Relaxed surfaces of HfPd2Ag2 (Cmmm)

Miller indices refer to the conventional cell with roughly a = 4.0 Å, b = 20.7 Å, c = 4.0 Å. A slab's termination, or an adsorbate's site, needn't be the most stable one. Unless it was free, the lattice is the bulk crystal's, which may come from another functional.

A (010) slab (4 Ag, 2 Hf and 4 Pd atoms), relaxed in PBEsol:
10
Lattice="3.9257 0 0 0 3.9628 0 0 0 23.2995" pbc="T T F"
Ag 1.963 0 7.5
Ag 0 1.981 7.509
Hf 0 0 9.645
Pd 1.963 1.981 9.709
Pd 1.963 0 11.65
Pd 0 1.981 11.65
Pd 1.963 1.981 13.59
Hf 0 0 13.654
Ag 1.963 0 15.799
Ag 0 1.981 15.79

A (151) slab (20 Ag, 10 Hf and 20 Pd atoms), relaxed in PBEsol:
50
Lattice="5.5781 0 0 1.4602 12.5612 0 0 0 24.4019" pbc="T T F"
Ag 1.465 2.023 7.499
Ag 4.224 2.045 7.502
Pd 5.659 9.446 7.549
Ag 4.301 11.985 7.493
Pd 1.455 7.011 7.604
Pd 4.257 7.012 7.602
Ag 1.511 11.989 7.556
Pd 2.852 4.543 7.661
Hf 2.867 9.343 7.656
Hf 5.643 4.637 7.757
Hf 5.644 7.864 9.712
Ag 1.436 0.471 9.851
Ag 4.227 0.45 9.852
Pd 5.642 3.021 9.928
Hf 2.855 3.062 9.854
Pd 1.456 5.45 9.945
Pd 4.254 5.447 9.945
Pd 2.855 7.877 9.897
Ag 1.483 10.435 9.91
Ag 4.272 10.463 9.893
Pd 2.853 1.441 12.199
Hf 5.643 1.463 12.209
Pd 1.46 3.87 12.201
Pd 4.249 3.87 12.201
Hf 2.856 6.277 12.193
Pd 5.645 6.299 12.203
Ag 1.463 8.839 12.206
Ag 4.273 8.839 12.187
Ag 2.918 11.462 12.196
Ag 5.686 11.463 12.215
Pd 1.464 2.29 14.457
Pd 4.244 2.293 14.457
Pd 2.856 4.719 14.473
Hf 5.643 4.678 14.548
Ag 4.272 7.29 14.55
Ag 5.686 9.838 14.509
Ag 2.898 9.866 14.492
Pd 1.526 12.424 14.505
Ag 1.484 7.269 14.551
Hf 4.315 12.437 14.69
Hf 2.855 3.103 16.645
Pd 5.646 3.197 16.741
Hf 1.514 10.958 16.746
Pd 1.465 0.729 16.798
Pd 4.242 0.728 16.8
Ag 2.87 8.312 16.846
Ag 1.455 5.717 16.903
Ag 4.274 5.695 16.9
Ag 5.657 8.316 16.909
Pd 4.299 10.855 16.853
